Relaxed structures: Fm-3m RbCl(100) on P21/c ZrO2(11-1)

4 cells of RbCl(100) on 2 of ZrO2(11-1), with [001] along [101]; the film is strained by +3.7% and −0.1% in the plane and −0.2% along its normal. The learned potential PET-MAD placed the film on the substrate, for up to three pairs of terminations. DFT then relaxed up to 6 Å on each side of the interface, with the rest of the substrate held and the rest of the film rigid, and the same atoms of each slab alone.

The interface (24 Cl, 96 O, 24 Rb and 48 Zr atoms), relaxed in r2SCAN+rVV10:
192
Lattice="6.7735 0 0 -0.2732 13.1328 0 0 0 50.4" pbc="T T F"
O 4.405 2.139 6.833
O 0.881 8.705 6.833
O 1.409 1.271 7.281
O 4.66 7.837 7.281
O 6.147 4.508 7.369
O 2.624 11.074 7.369
Zr 6.158 2.23 7.725
Zr 2.635 8.797 7.725
O 6.006 0.114 7.761
O 2.483 6.681 7.761
O 3.123 4.295 7.982
Zr 4.511 5.889 8
O 6.373 10.862 7.982
Zr 0.987 12.456 8
Zr 3.013 2.236 8.264
Zr 1.161 5.181 8.279
Zr 6.263 8.803 8.264
Zr 4.411 11.747 8.279
O 3.235 0.074 8.795
O 6.485 6.64 8.795
O 1.008 3.197 8.979
O 4.258 9.763 8.979
O 4.978 2.363 9.331
O 1.455 8.929 9.331
O 4.263 6.176 9.969
O 0.74 12.743 9.969
O 1.466 5.456 10.361
O 4.716 12.023 10.361
O 2.77 2.034 10.555
O 6.02 8.6 10.555
Zr 6.24 6.392 10.9
Zr 2.717 12.959 10.9
O 6.053 4.342 11.049
O 2.53 10.908 11.049
Zr 1.247 3.399 11.137
Zr 4.497 9.965 11.137
Zr 4.729 2.778 11.323
Zr 1.206 9.344 11.323
O 6.696 1.851 11.452
O 3.173 8.418 11.452
Zr 2.964 6.395 11.594
Zr 6.215 12.961 11.594
O 3.222 4.189 11.916
O 6.472 10.755 11.916
O 4.497 0.752 12.099
O 0.974 7.318 12.099
O 4.926 6.53 12.477
O 1.403 13.096 12.477
O 1.028 3.821 13.161
O 4.278 10.387 13.161
O 4.98 3.032 13.539
O 1.457 9.599 13.539
O 2.736 6.17 13.729
O 5.986 12.737 13.729
Zr 2.99 3.955 14.06
Zr 6.24 10.522 14.06
O 2.789 1.919 14.215
O 6.039 8.486 14.215
Zr 4.752 1.017 14.323
Zr 1.229 7.583 14.323
Zr 1.475 0.35 14.481
Zr 4.726 6.917 14.481
O -0.085 6.014 14.589
O 3.165 12.581 14.589
Zr 6.487 3.979 14.745
Zr 2.964 10.545 14.745
O -0.032 1.763 15.076
O 3.218 8.33 15.076
O 4.497 4.901 15.266
O 0.974 11.468 15.266
O 1.676 4.113 15.643
O 4.926 10.679 15.643
O 4.551 1.404 16.328
O 1.028 7.971 16.328
O 1.73 0.616 16.706
O 4.98 7.182 16.706
O 6.259 3.754 16.896
O 2.736 10.32 16.896
Zr 6.514 1.538 17.227
Zr 2.99 8.105 17.227
O 2.789 6.069 17.382
O 6.039 12.636 17.382
Zr 4.752 5.167 17.49
Zr 1.229 11.733 17.49
Zr 1.475 4.5 17.648
Zr 4.726 11.067 17.648
O 3.438 3.598 17.756
O -0.085 10.164 17.756
Zr 3.237 1.562 17.911
Zr 6.487 8.128 17.911
O -0.032 5.913 18.243
O 3.218 12.479 18.243
O 1.247 2.485 18.433
O 4.497 9.051 18.433
O 5.2 1.696 18.81
O 1.676 8.263 18.81
O 4.551 5.554 19.495
O 1.028 12.12 19.495
O 1.719 4.786 19.898
O 4.959 11.334 19.855
O 3.005 1.343 20.057
O 6.257 7.888 20.062
Zr 6.499 5.693 20.408
Zr 2.986 12.261 20.364
O 6.303 3.67 20.549
Zr 4.746 9.304 20.639
O 2.771 10.239 20.559
Zr 1.484 2.749 20.668
Zr 4.989 2.111 20.821
Zr 1.454 8.681 20.825
O 0.167 1.179 20.877
O 3.417 7.741 20.91
Zr 6.471 12.266 21.045
Zr 3.261 5.705 21.103
O 3.46 3.493 21.42
O -0.073 10.056 21.388
O 4.765 0.061 21.585
O 1.242 6.628 21.648
O 1.665 12.553 21.94
O 5.229 5.901 22.059
O 4.515 9.636 22.637
O 1.253 3.05 22.697
O 5.237 2.256 22.969
O 1.654 8.912 22.994
O 6.247 11.996 23.137
O 3.005 5.448 23.225
Zr 3.264 3.258 23.619
Zr 5.072 0.314 23.681
Zr 1.518 6.904 23.714
Zr 6.44 9.835 23.674
O 3.448 11.902 23.896
Zr 1.483 12.764 23.902
O 6.329 7.776 23.999
O 3.167 1.208 24.126
Zr 4.957 6.164 24.113
Zr 3.255 9.864 24.19
Zr 0.112 3.212 24.394
O 0.243 5.41 24.39
O 0.132 0.949 24.583
O 4.876 4.128 24.604
O 3.295 7.634 24.582
O 1.268 10.862 24.673
O 1.959 3.473 25.131
O 5.052 10.028 25.116
Cl 4.562 5.927 27.006
Rb 3.458 2.503 27.225
Cl 6.622 2.628 27.167
Rb 1.087 5.626 27.24
Rb 0.03 12.004 27.165
Cl 3.442 12.42 27.19
Cl 1.059 8.822 27.296
Rb 4.371 8.98 27.514
Rb 0.428 2.383 30.443
Rb 4.112 5.705 30.431
Cl 0.273 12.234 30.431
Rb 3.659 12.29 30.442
Cl 3.813 2.454 30.485
Cl 0.714 5.653 30.48
Rb 0.657 8.948 30.501
Cl 4.026 8.986 30.62
Cl 0.613 2.405 33.741
Rb 4 2.405 33.741
Rb 0.545 5.688 33.741
Cl 3.932 5.688 33.741
Cl 0.477 8.971 33.741
Rb 3.863 8.971 33.741
Rb 0.408 12.254 33.741
Cl 3.795 12.254 33.741
Rb 0.613 2.405 37.011
Cl 4 2.405 37.011
Cl 0.545 5.688 37.011
Rb 3.932 5.688 37.011
Rb 0.477 8.971 37.011
Cl 3.863 8.971 37.011
Cl 0.408 12.254 37.011
Rb 3.795 12.254 37.011
Cl 0.607 2.405 40.292
Rb 4.012 2.413 40.287
Rb 0.557 5.697 40.287
Cl 3.925 5.688 40.292
Cl 0.47 8.971 40.292
Rb 3.876 8.98 40.287
Rb 0.421 12.263 40.287
Cl 3.789 12.254 40.292
Rb 0.614 2.405 43.54
Cl 4 2.404 43.544
Cl 0.545 5.687 43.544
Rb 3.933 5.689 43.54
Rb 0.478 8.972 43.54
Cl 3.863 8.97 43.544
Cl 0.408 12.253 43.544
Rb 3.796 12.255 43.54

The strained slab of Fm-3m RbCl(100) alone (24 Cl and 24 Rb atoms), relaxed in r2SCAN+rVV10:
48
Lattice="6.7735 0 0 -0.2732 13.1328 0 0 0 30.24" pbc="T T F"
Cl 0.621 2.405 6.959
Rb 4.005 2.402 6.972
Rb 0.563 5.687 6.96
Cl 3.942 5.688 6.96
Cl 0.49 8.972 6.962
Rb 3.891 8.966 6.971
Cl 3.806 12.248 6.953
Rb 0.421 12.251 6.959
Rb 0.633 2.391 10.207
Cl 4.013 2.404 10.201
Cl 0.555 5.676 10.193
Rb 3.94 5.683 10.206
Rb 0.489 8.965 10.207
Cl 3.875 8.965 10.203
Cl 0.429 12.249 10.197
Rb 3.831 12.253 10.207
Cl 0.626 2.4 13.483
Rb 4.013 2.4 13.483
Rb 0.558 5.683 13.483
Cl 3.944 5.683 13.483
Cl 0.489 8.967 13.483
Rb 3.876 8.967 13.483
Rb 0.421 12.25 13.483
Cl 3.808 12.25 13.483
Rb 0.626 2.4 16.754
Cl 4.013 2.4 16.754
Cl 0.558 5.683 16.754
Rb 3.944 5.683 16.754
Rb 0.489 8.967 16.754
Cl 3.876 8.967 16.754
Cl 0.421 12.25 16.754
Rb 3.808 12.25 16.754
Cl 0.619 2.4 20.035
Rb 4.025 2.409 20.03
Rb 0.57 5.692 20.03
Cl 3.938 5.684 20.035
Cl 0.483 8.967 20.035
Rb 3.888 8.975 20.03
Cl 3.801 12.25 20.035
Rb 0.433 12.259 20.03
Rb 0.627 2.401 23.283
Cl 4.013 2.399 23.287
Cl 0.557 5.683 23.287
Rb 3.945 5.684 23.283
Rb 0.49 8.967 23.283
Cl 3.876 8.966 23.287
Cl 0.421 12.249 23.287
Rb 3.809 12.251 23.283
